Relaxed point defects in ZrO2 (Pca21)

Each is one defect in a periodic cell, named by the atoms that it adds and removes. Nearby atoms may have rearranged, and its site needn't be the most stable one. Unless it was free, the lattice is the bulk crystal's, which may come from another functional.

One interstitial Co atom (CoO64Zr32, charge +3), loosely relaxed in r2SCAN:
97
Lattice="10.5737 0 0 5.2868 -10.1458 0 5.2868 0 -10.1966" pbc="T T T"
O 12.015 -5.232 -8.954
O 9.333 -4.91 -8.967
O 11.945 -0.253 -8.964
O 14.656 -9.951 -8.91
O 17.323 -5.318 -8.926
O 14.656 -4.872 -8.949
O 6.772 -0.175 -8.928
O 20.06 -9.889 -8.843
O 16.471 -7.901 -8.496
O 6.028 -2.933 -8.458
O 8.651 -2.242 -8.454
O 11.268 -7.862 -8.435
O 13.873 -7.234 -8.39
O 11.274 -2.906 -8.402
O 13.937 -2.159 -8.409
O 8.738 -7.433 -8.256
Zr 17.983 -8.978 -7.659
Zr 15.678 -6.214 -7.669
Zr 10.473 -6.051 -7.703
Zr 7.769 -3.905 -7.694
Zr 13.07 -3.861 -7.675
Zr 5.151 -1.325 -7.677
Zr 10.335 -1.241 -7.658
Zr 13.078 -8.935 -7.607
Co 9.955 -8.709 -7.437
O 11.275 -9.842 -6.604
O 8.855 -9.88 -6.426
O 6.497 -5.198 -6.387
O 11.817 -5.223 -6.381
O 9.155 -4.916 -6.395
O 14.443 -4.855 -6.385
O 11.563 -0.124 -6.364
O 14.204 -10.082 -6.328
O 9.946 -7.369 -6.059
O 7.127 -2.727 -5.996
O 17.674 -7.88 -5.881
O 15.117 -7.297 -5.919
O 12.491 -2.838 -5.888
O 4.565 -2.153 -5.876
O 9.839 -2.27 -5.839
O 12.532 -7.922 -5.747
Zr 8.076 -6.268 -5.161
Zr 13.418 -6.256 -5.11
Zr 5.438 -3.869 -5.129
Zr 10.776 -3.892 -5.085
Zr 13.352 -1.19 -5.113
Zr 15.948 -8.918 -5.025
Zr 8.149 -1.321 -4.967
Zr 10.736 -8.8 -4.805
O 6.755 -5.294 -3.858
O 6.763 -0.14 -3.919
O 9.399 -10.042 -3.829
O 14.714 -10.028 -3.754
O 12.036 -5.28 -3.822
O 9.365 -4.925 -3.849
O 14.702 -4.906 -3.83
O 12.053 -0.177 -3.829
O 8.875 -7.437 -3.556
O 6.118 -2.855 -3.385
O 3.417 -2.252 -3.361
O 6.103 -7.939 -3.288
O 14.049 -7.335 -3.338
O 11.343 -2.903 -3.305
O 8.733 -2.26 -3.239
O 11.428 -7.918 -3.124
Zr 7.836 -8.979 -2.593
Zr 5.162 -6.267 -2.558
Zr 7.796 -3.953 -2.568
Zr 13.117 -3.902 -2.568
Zr 5.164 -1.24 -2.582
Zr 13.161 -8.99 -2.525
Zr 10.441 -6.215 -2.542
Zr 10.501 -1.24 -2.515
O 9.188 -9.98 -1.297
O 6.541 -5.255 -1.295
O 11.855 -5.309 -1.276
O 3.891 -4.927 -1.292
O 9.196 -4.903 -1.298
O 1.29 -0.201 -1.302
O 6.556 -0.224 -1.34
O 14.499 -9.99 -1.218
O 7.247 -7.945 -0.786
O 4.589 -7.297 -0.754
O 9.843 -7.293 -0.811
O 1.948 -2.883 -0.785
O 7.231 -2.885 -0.771
O 4.592 -2.221 -0.802
O 12.561 -8.024 -0.674
O 9.894 -2.207 -0.704
Zr 5.523 -8.988 -0.101
Zr 10.718 -9.003 -0.088
Zr 8.119 -6.266 -0.015
Zr 13.397 -6.3 -0.042
Zr 5.454 -3.881 -0.042
Zr 10.782 -3.919 -0.047
Zr 2.825 -1.184 -0.018
Zr 8.087 -1.23 -0.037

One interstitial Co atom (CoO64Zr32, charge +1, atomic moments summing to 2 μB), loosely relaxed in r2SCAN:
97
Lattice="10.5737 0 0 5.2868 -10.1458 0 5.2868 0 -10.1966" pbc="T T T"
Zr 16.228 -8.984 -10.183
Zr 10.698 -8.943 -10.191
Zr 10.722 -3.861 -10.193
Zr 8.091 -1.254 -10.186
Co 13.808 -8.59 -9.998
O 14.704 -9.969 -8.911
O 19.966 -9.964 -8.903
O 17.281 -5.251 -8.915
O 11.982 -5.227 -8.905
O 9.353 -4.877 -8.915
O 14.631 -4.863 -8.921
O 12.068 -0.184 -8.901
O 6.766 -0.147 -8.913
O 11.277 -7.945 -8.367
O 16.613 -7.948 -8.37
O 8.648 -7.261 -8.384
O 13.891 -7.271 -8.401
O 6.023 -2.862 -8.395
O 11.294 -2.862 -8.371
O 8.655 -2.206 -8.379
O 13.945 -2.19 -8.357
Zr 15.696 -6.261 -7.669
Zr 18.382 -8.951 -7.617
Zr 10.406 -6.256 -7.644
Zr 7.769 -3.897 -7.643
Zr 13.054 -3.865 -7.627
Zr 5.136 -1.193 -7.641
Zr 10.427 -1.192 -7.63
Zr 13.021 -8.956 -7.52
O 9.149 -9.971 -6.35
O 6.493 -5.275 -6.373
O 11.789 -5.263 -6.362
O 9.141 -4.892 -6.363
O 14.44 -4.89 -6.375
O 11.79 -0.189 -6.367
O 14.424 -9.989 -6.346
O 6.486 -0.182 -6.348
O 15.117 -7.293 -5.885
O 7.22 -7.965 -5.808
O 12.474 -7.942 -5.769
O 9.849 -7.273 -5.832
O 7.216 -2.891 -5.826
O 12.505 -2.894 -5.81
O 4.575 -2.203 -5.83
O 9.861 -2.206 -5.824
Zr 10.707 -8.959 -5.069
Zr 16.009 -8.964 -5.121
Zr 8.086 -6.259 -5.097
Zr 13.385 -6.239 -5.096
Zr 5.445 -3.897 -5.106
Zr 10.725 -3.901 -5.092
Zr 8.087 -1.208 -5.08
Zr 13.38 -1.202 -5.101
O 9.339 -9.97 -3.81
O 14.646 -9.964 -3.816
O 6.71 -5.257 -3.817
O 11.987 -5.279 -3.814
O 9.351 -4.898 -3.817
O 14.645 -4.892 -3.823
O 6.708 -0.188 -3.82
O 11.984 -0.206 -3.829
O 5.987 -7.949 -3.328
O 8.655 -7.277 -3.288
O 13.943 -7.267 -3.295
O 6.002 -2.866 -3.285
O 11.279 -2.889 -3.27
O 3.358 -2.201 -3.276
O 8.648 -2.184 -3.264
O 11.277 -7.974 -3.238
Zr 7.733 -8.968 -2.618
Zr 13.084 -8.972 -2.579
Zr 7.759 -3.871 -2.565
Zr 13.05 -3.903 -2.571
Zr 5.127 -1.184 -2.553
Zr 5.131 -6.263 -2.547
Zr 10.406 -6.272 -2.543
Zr 10.426 -1.179 -2.545
O 9.122 -9.949 -1.262
O 14.45 -9.946 -1.263
O 11.786 -5.275 -1.265
O 6.485 -5.202 -1.278
O 3.856 -4.871 -1.272
O 9.165 -4.852 -1.288
O 6.562 -0.229 -1.28
O 1.22 -0.146 -1.263
O 7.123 -7.806 -0.866
O 12.556 -7.935 -0.763
O 9.837 -7.285 -0.663
O 4.572 -7.242 -0.729
O 1.934 -2.897 -0.748
O 7.243 -2.894 -0.706
O 4.588 -2.174 -0.732
O 9.895 -2.178 -0.714
Zr 13.388 -6.23 -0.002
Zr 8.055 -6.091 -0.02
Zr 10.746 -3.891 -0.007
Zr 8.13 -1.205 -0.003

One interstitial Co atom (CoO64Zr32, charge -1), loosely relaxed in r2SCAN:
97
Lattice="10.5737 0 0 5.2868 -10.1458 0 5.2868 0 -10.1966" pbc="T T T"
Zr 13.355 -6.306 -10.171
Zr 10.732 -3.904 -10.176
O 14.618 -9.976 -8.963
O 19.908 -10.027 -9.021
O 6.727 -0.221 -8.997
O 11.944 -0.231 -8.952
O 17.297 -5.303 -8.919
O 12.037 -5.209 -8.905
O 9.358 -4.923 -8.914
O 14.659 -4.894 -8.913
O 11.435 -7.775 -8.666
O 16.543 -7.957 -8.408
O 13.949 -7.278 -8.359
O 6.03 -2.907 -8.401
O 8.652 -2.215 -8.397
O 13.941 -2.196 -8.381
O 8.687 -7.312 -8.348
O 11.279 -2.89 -8.349
Zr 18.202 -8.98 -7.666
Co 10.131 -8.706 -7.734
Zr 15.687 -6.26 -7.656
Zr 7.772 -3.911 -7.667
Zr 13.077 -3.869 -7.652
Zr 5.176 -1.175 -7.665
Zr 10.384 -1.184 -7.681
Zr 12.945 -8.986 -7.642
Zr 10.446 -6.241 -7.536
O 9.216 -9.875 -6.459
O 14.47 -9.942 -6.404
O 6.519 -5.276 -6.374
O 14.461 -4.867 -6.368
O 9.172 -4.84 -6.361
O 11.807 -0.216 -6.388
O 11.846 -5.241 -6.338
O 6.636 -0.356 -6.326
O 7.228 -7.97 -5.833
O 12.557 -7.95 -5.82
O 15.177 -7.24 -5.808
O 7.247 -2.938 -5.808
O 12.523 -2.878 -5.798
O 4.587 -2.177 -5.825
O 9.884 -2.182 -5.817
O 9.91 -7.08 -5.57
Zr 10.787 -8.936 -5.175
Zr 16.006 -8.973 -5.125
Zr 8.095 -6.243 -5.084
Zr 13.406 -6.24 -5.095
Zr 5.471 -3.886 -5.109
Zr 10.744 -3.888 -5.088
Zr 8.121 -1.201 -5.111
Zr 13.403 -1.18 -5.13
O 9.354 -9.956 -3.888
O 14.641 -9.967 -3.852
O 11.989 -0.206 -3.869
O 6.702 -5.261 -3.803
O 12.006 -5.261 -3.811
O 14.65 -4.883 -3.818
O 9.338 -4.847 -3.791
O 6.715 -0.175 -3.831
O 5.981 -7.979 -3.299
O 13.927 -7.262 -3.283
O 5.998 -2.883 -3.281
O 11.282 -2.904 -3.264
O 3.342 -2.184 -3.292
O 8.627 -2.199 -3.254
O 11.29 -7.954 -3.248
O 8.604 -7.242 -3.243
Zr 7.776 -8.978 -2.617
Zr 13.047 -8.961 -2.567
Zr 5.129 -6.272 -2.559
Zr 10.394 -6.27 -2.566
Zr 13.062 -3.896 -2.551
Zr 5.133 -1.176 -2.599
Zr 10.402 -1.204 -2.585
Zr 7.766 -3.902 -2.529
O 9.16 -9.972 -1.326
O 14.435 -9.996 -1.336
O 11.787 -5.286 -1.274
O 3.856 -4.909 -1.27
O 1.249 -0.239 -1.336
O 6.506 -0.207 -1.296
O 6.48 -5.281 -1.25
O 9.123 -4.919 -1.247
O 7.245 -7.976 -0.833
O 4.552 -7.306 -0.778
O 4.594 -2.209 -0.756
O 9.867 -2.223 -0.752
O 12.517 -7.992 -0.703
O 9.864 -7.275 -0.726
O 1.948 -2.916 -0.729
O 7.22 -2.908 -0.707
Zr 5.487 -8.995 -0.11
Zr 10.71 -8.985 -0.04
Zr 13.397 -6.283 -0.004
Zr 10.739 -3.912 -0.012
Zr 2.825 -1.202 -0.049
Zr 8.097 -1.199 -0.032

One interstitial Co atom (CoO64Zr32, atomic moments summing to 1.1 μB), loosely relaxed in r2SCAN:
97
Lattice="10.5737 0 0 5.2868 -10.1458 0 5.2868 0 -10.1966" pbc="T T T"
O 9.344 -4.846 -8.954
O 14.616 -9.958 -8.94
O 19.93 -9.926 -8.95
O 17.286 -5.272 -8.931
O 12.026 -5.199 -8.94
O 14.65 -4.88 -8.929
O 6.699 -0.169 -8.949
O 11.945 -0.229 -8.948
O 11.381 -7.794 -8.567
O 16.532 -7.947 -8.425
O 8.643 -7.252 -8.37
O 13.932 -7.264 -8.375
O 6.015 -2.883 -8.39
O 11.28 -2.891 -8.365
O 8.627 -2.184 -8.372
O 13.937 -2.166 -8.385
Zr 18.174 -8.979 -7.653
Zr 15.686 -6.251 -7.665
Zr 10.446 -6.104 -7.676
Zr 7.753 -3.889 -7.662
Zr 13.087 -3.857 -7.66
Zr 10.384 -1.188 -7.674
Zr 13.004 -8.969 -7.632
Zr 5.152 -1.168 -7.638
Co 10 -8.582 -7.485
O 9.142 -9.977 -6.387
O 14.456 -9.953 -6.381
O 6.522 -5.287 -6.387
O 11.826 -5.249 -6.372
O 9.179 -4.868 -6.387
O 14.453 -4.885 -6.382
O 11.771 -0.213 -6.373
O 6.618 -0.359 -6.31
O 9.887 -7.283 -5.88
O 7.197 -7.969 -5.83
O 12.547 -7.981 -5.815
O 15.166 -7.258 -5.828
O 7.255 -2.952 -5.797
O 12.525 -2.892 -5.817
O 4.589 -2.214 -5.826
O 9.885 -2.201 -5.828
Zr 10.813 -9.026 -5.095
Zr 15.999 -8.975 -5.101
Zr 8.112 -6.271 -5.136
Zr 13.402 -6.263 -5.111
Zr 5.47 -3.907 -5.112
Zr 10.755 -3.89 -5.095
Zr 8.133 -1.222 -5.103
Zr 13.391 -1.204 -5.103
O 9.375 -9.993 -3.837
O 14.653 -9.988 -3.823
O 6.729 -5.295 -3.834
O 12.016 -5.274 -3.828
O 9.367 -4.908 -3.838
O 14.656 -4.904 -3.832
O 6.741 -0.211 -3.799
O 12.007 -0.207 -3.841
O 5.996 -7.985 -3.273
O 11.311 -7.957 -3.276
O 8.664 -7.288 -3.334
O 13.946 -7.279 -3.294
O 6.001 -2.912 -3.271
O 11.294 -2.906 -3.275
O 3.36 -2.209 -3.28
O 8.659 -2.227 -3.263
Zr 7.792 -8.975 -2.604
Zr 13.065 -8.965 -2.55
Zr 5.141 -6.271 -2.568
Zr 10.421 -6.27 -2.565
Zr 7.777 -3.919 -2.565
Zr 13.07 -3.908 -2.558
Zr 5.141 -1.206 -2.562
Zr 10.419 -1.213 -2.564
O 9.152 -9.97 -1.297
O 14.45 -9.976 -1.292
O 6.507 -5.27 -1.277
O 11.798 -5.274 -1.282
O 3.872 -4.9 -1.286
O 9.146 -4.904 -1.278
O 1.242 -0.213 -1.306
O 6.51 -0.196 -1.281
O 7.237 -7.959 -0.804
O 4.564 -7.281 -0.761
O 9.855 -7.275 -0.754
O 12.505 -7.972 -0.726
O 1.949 -2.897 -0.732
O 7.232 -2.879 -0.738
O 4.583 -2.184 -0.728
O 9.878 -2.197 -0.729
Zr 5.482 -8.974 -0.1
Zr 10.706 -8.983 -0.039
Zr 8.089 -6.281 -0.001
Zr 13.381 -6.274 -0.016
Zr 5.466 -3.873 -0.032
Zr 10.748 -3.898 -0.016
Zr 2.804 -1.185 -0.016
Zr 8.102 -1.19 -0.018

One interstitial Co atom (CoO64Zr32, charge +2, atomic moments summing to 1 μB), loosely relaxed in r2SCAN:
97
Lattice="10.5737 0 0 5.2868 -10.1458 0 5.2868 0 -10.1966" pbc="T T T"
Zr 10.686 -8.945 -10.183
Zr 8.058 -1.271 -10.188
Co 13.866 -8.633 -9.999
O 19.963 -9.967 -8.9
O 14.701 -9.904 -8.926
O 11.988 -5.218 -8.925
O 17.294 -5.244 -8.931
O 9.362 -4.864 -8.928
O 14.633 -4.898 -8.931
O 6.758 -0.159 -8.906
O 12.076 -0.171 -8.909
O 13.845 -7.368 -8.55
O 11.258 -7.96 -8.354
O 16.63 -7.936 -8.384
O 8.651 -7.258 -8.401
O 6.025 -2.865 -8.404
O 11.295 -2.85 -8.388
O 8.653 -2.178 -8.387
O 13.949 -2.204 -8.377
Zr 10.404 -6.257 -7.653
Zr 15.715 -6.259 -7.685
Zr 7.777 -3.889 -7.655
Zr 18.393 -8.946 -7.607
Zr 13.049 -3.864 -7.632
Zr 5.129 -1.201 -7.642
Zr 10.429 -1.183 -7.64
Zr 12.983 -8.974 -7.498
O 14.412 -9.999 -6.357
O 6.49 -5.282 -6.402
O 11.787 -5.263 -6.377
O 9.139 -4.895 -6.377
O 14.439 -4.904 -6.399
O 11.779 -0.183 -6.375
O 9.138 -9.977 -6.334
O 6.47 -0.188 -6.34
O 15.084 -7.316 -5.952
O 9.861 -2.208 -5.85
O 7.205 -7.961 -5.804
O 12.456 -7.943 -5.776
O 9.837 -7.28 -5.842
O 7.213 -2.898 -5.837
O 12.503 -2.894 -5.822
O 4.564 -2.21 -5.835
Zr 10.692 -8.961 -5.058
Zr 15.997 -8.962 -5.133
Zr 8.087 -6.257 -5.108
Zr 13.376 -6.236 -5.112
Zr 5.439 -3.903 -5.134
Zr 10.719 -3.898 -5.108
Zr 8.085 -1.217 -5.088
Zr 13.371 -1.211 -5.094
O 9.336 -9.97 -3.773
O 14.647 -9.963 -3.826
O 6.697 -5.25 -3.842
O 11.978 -5.281 -3.83
O 9.346 -4.895 -3.833
O 14.63 -4.881 -3.847
O 6.709 -0.191 -3.826
O 11.977 -0.2 -3.841
O 5.99 -7.941 -3.317
O 8.655 -7.268 -3.29
O 13.953 -7.266 -3.325
O 5.998 -2.86 -3.306
O 11.282 -2.884 -3.287
O 3.354 -2.191 -3.263
O 8.65 -2.183 -3.277
O 11.284 -7.973 -3.243
Zr 7.723 -8.959 -2.644
Zr 13.095 -8.975 -2.603
Zr 10.417 -6.267 -2.563
Zr 5.123 -6.244 -2.571
Zr 7.765 -3.871 -2.596
Zr 13.041 -3.903 -2.59
Zr 5.141 -1.209 -2.559
Zr 10.427 -1.178 -2.549
O 14.442 -9.946 -1.267
O 11.798 -5.274 -1.279
O 6.502 -5.21 -1.299
O 3.873 -4.853 -1.291
O 9.179 -4.832 -1.31
O 6.557 -0.216 -1.292
O 1.208 -0.135 -1.267
O 9.059 -9.852 -1.188
O 12.592 -7.919 -0.782
O 7.211 -7.831 -0.799
O 1.928 -2.903 -0.761
O 9.854 -7.274 -0.664
O 4.612 -7.232 -0.741
O 7.232 -2.888 -0.736
O 9.897 -2.177 -0.72
O 4.581 -2.135 -0.73
Zr 8.062 -6.046 -0.053
Zr 11.016 -8.949 -0.003
Zr 13.411 -6.207 -0.011
Zr 10.748 -3.894 -0.015
Zr 5.438 -3.846 -0.013
Zr 8.134 -1.211 -0.011

One interstitial Co atom (CoO64Zr32, charge +4, atomic moments summing to 1 μB), loosely relaxed in r2SCAN:
97
Lattice="10.5737 0 0 5.2868 -10.1458 0 5.2868 0 -10.1966" pbc="T T T"
O 12.005 -5.242 -8.96
O 9.325 -4.904 -8.973
O 14.646 -4.865 -8.951
O 11.942 -0.251 -8.965
O 14.656 -9.952 -8.905
O 17.318 -5.322 -8.923
O 6.77 -0.174 -8.924
O 20.068 -9.855 -8.809
O 16.46 -7.89 -8.505
O 6.032 -2.941 -8.467
O 8.652 -2.244 -8.457
O 11.253 -7.887 -8.411
O 13.86 -7.233 -8.395
O 11.277 -2.91 -8.411
O 13.943 -2.139 -8.4
O 8.75 -7.426 -8.235
Zr 17.947 -8.966 -7.667
Zr 15.669 -6.201 -7.669
Zr 10.474 -6.02 -7.717
Zr 7.765 -3.904 -7.693
Zr 13.068 -3.854 -7.681
Zr 5.17 -1.344 -7.681
Zr 10.335 -1.249 -7.658
Zr 13.1 -8.942 -7.605
Co 9.961 -8.696 -7.416
O 11.265 -9.831 -6.6
O 8.852 -9.829 -6.423
O 6.488 -5.187 -6.384
O 11.812 -5.219 -6.385
O 9.156 -4.939 -6.396
O 14.438 -4.846 -6.386
O 11.562 -0.115 -6.365
O 14.2 -10.08 -6.311
O 9.978 -7.421 -6.095
O 7.117 -2.711 -6.01
O 17.673 -7.867 -5.886
O 15.109 -7.309 -5.93
O 12.488 -2.831 -5.894
O 4.564 -2.133 -5.882
O 12.517 -7.905 -5.754
O 9.834 -2.278 -5.846
Zr 8.049 -6.247 -5.145
Zr 13.426 -6.241 -5.107
Zr 5.431 -3.855 -5.128
Zr 10.776 -3.89 -5.082
Zr 13.353 -1.195 -5.109
Zr 15.944 -8.918 -5.011
Zr 8.154 -1.332 -4.957
Zr 10.747 -8.818 -4.75
O 6.753 -5.286 -3.858
O 9.358 -4.93 -3.852
O 6.774 -0.131 -3.919
O 9.402 -10.058 -3.822
O 12.033 -5.283 -3.826
O 14.704 -4.91 -3.832
O 12.06 -0.174 -3.832
O 14.723 -10.035 -3.737
O 8.911 -7.46 -3.6
O 14.061 -7.349 -3.351
O 6.129 -2.848 -3.396
O 3.423 -2.266 -3.378
O 6.122 -7.929 -3.289
O 11.349 -2.904 -3.312
O 8.743 -2.266 -3.234
O 11.446 -7.918 -3.101
Zr 7.841 -8.979 -2.594
Zr 5.161 -6.267 -2.559
Zr 7.797 -3.95 -2.564
Zr 13.119 -3.907 -2.568
Zr 5.166 -1.253 -2.573
Zr 13.177 -8.991 -2.509
Zr 10.441 -6.213 -2.542
Zr 10.507 -1.251 -2.506
O 9.186 -9.987 -1.296
O 6.545 -5.259 -1.298
O 11.856 -5.315 -1.279
O 3.893 -4.932 -1.293
O 9.201 -4.902 -1.304
O 1.295 -0.2 -1.305
O 6.557 -0.228 -1.342
O 14.503 -9.996 -1.193
O 7.24 -7.945 -0.78
O 4.583 -7.303 -0.755
O 9.83 -7.302 -0.829
O 1.941 -2.881 -0.795
O 7.226 -2.888 -0.775
O 4.582 -2.228 -0.81
O 12.563 -8.032 -0.656
O 9.889 -2.209 -0.695
Zr 5.526 -8.993 -0.118
Zr 10.713 -9.007 -0.097
Zr 13.384 -6.295 -0.051
Zr 5.452 -3.885 -0.055
Zr 10.782 -3.925 -0.054
Zr 8.124 -6.264 -0.023
Zr 2.821 -1.187 -0.016
Zr 8.073 -1.241 -0.038
